Computed properties of Ag2Zn2AlGaSe6 (P1)

Ag2Zn2AlGaSe6 was built from AgZnGaTe3 (Cm; itself a constructed crystal) by replacing 50% of the Ga by Al in an ordered pattern, then replacing Te by Se.

Structure relaxed by HSE06 in our DFT code. Also run on that structure: the hybrid DD-RSH-CAM+SOC (our DFT code). Relaxed separately: r2SCAN (our DFT code).

Computing times, on virtual CPUs of a shared AMD EPYC server
Method | k-points | One run
HSE06 (our DFT code) | 2×2×2 | 94 s on 1 CPU
r2SCAN (our DFT code) | 4×4×3 | 2.4 min on 1 CPU
TASK (VASP) | 4×4×3 | not given
r2SCAN+D4 (our DFT code) | 4×4×3 | 64 s on 1 CPU
DD-RSH-CAM+SOC (our DFT code) | 2×2×2 | 4.3 min on 4 CPUs
One run is the wall time to compute the 12-atom cell from scratch, at fixed geometry with those k-points, plus any analysis of its bands, orbitals and charges, which differs between methods. One run of DD-RSH-CAM+SOC (our DFT code) leaves out the run for its permittivity. Semilocal runs correct the energies, forces and stresses of HSE06 (our DFT code) for a coarse k-mesh, and a single run's time leaves them out.

DD-RSH-CAM is a range-separated dielectric-dependent hybrid on PBE, with full exact exchange at short range and a share 1/ε∞ at long range. Its range is here the published mean, and isn't fitted. By the cell's electronic permittivity in r2SCAN, 1/ε∞ is 14.6%. The HSE06 k-mesh is coarse, which can put its gap about 0.05 eV off.

The crystal is triclinic (P1). Its primitive cell in POSCAR format:
Ag2Zn2AlGaSe6
1.0
6.8054 2.01 -0.06
-4.2578 2.0098 -5.3142
-2.5471 4.0185 5.3734
Zn Al Ga Ag Se
2 1 1 2 6
Direct
0.1659 0.8317 0.5022
0.6653 0.3318 0.0007
0.3413 0.6714 0.9936
0.8442 0.1733 0.4917
0.0024 0.0032 0.9942
0.5033 0.5065 0.4971
0.4591 0.8125 0.3622
0.9615 0.3141 0.8647
0.1111 0.1089 0.3897
0.6068 0.6086 0.8922
0.8076 0.4523 0.3702
0.3094 0.9494 0.8709

Property | HSE06 | r2SCAN | DD-RSH-CAM+SOC
Band gap (eV) | 1.31 | 0.79 | 1.71
Formation energy (eV/atom) | −0.719 | −0.688 | n/a
Volume per atom (Å³) | 24.39 | 24.10 | n/a
Bulk modulus (GPa) | 57 | 60 | n/a
Harmonic-mean electron mass (m_e) | n/a | 0.127 | n/a

In HSE06 the gap is indirect. Local-orbital PBEsol in the program PySCF disagrees on the band gap, giving 0.12 eV. OptB88-vdW in the program VASP disagrees on the band gap, giving 0.21 eV.

At 0 K, PBEsol in our DFT code finds no imaginary vibration at the zone centre.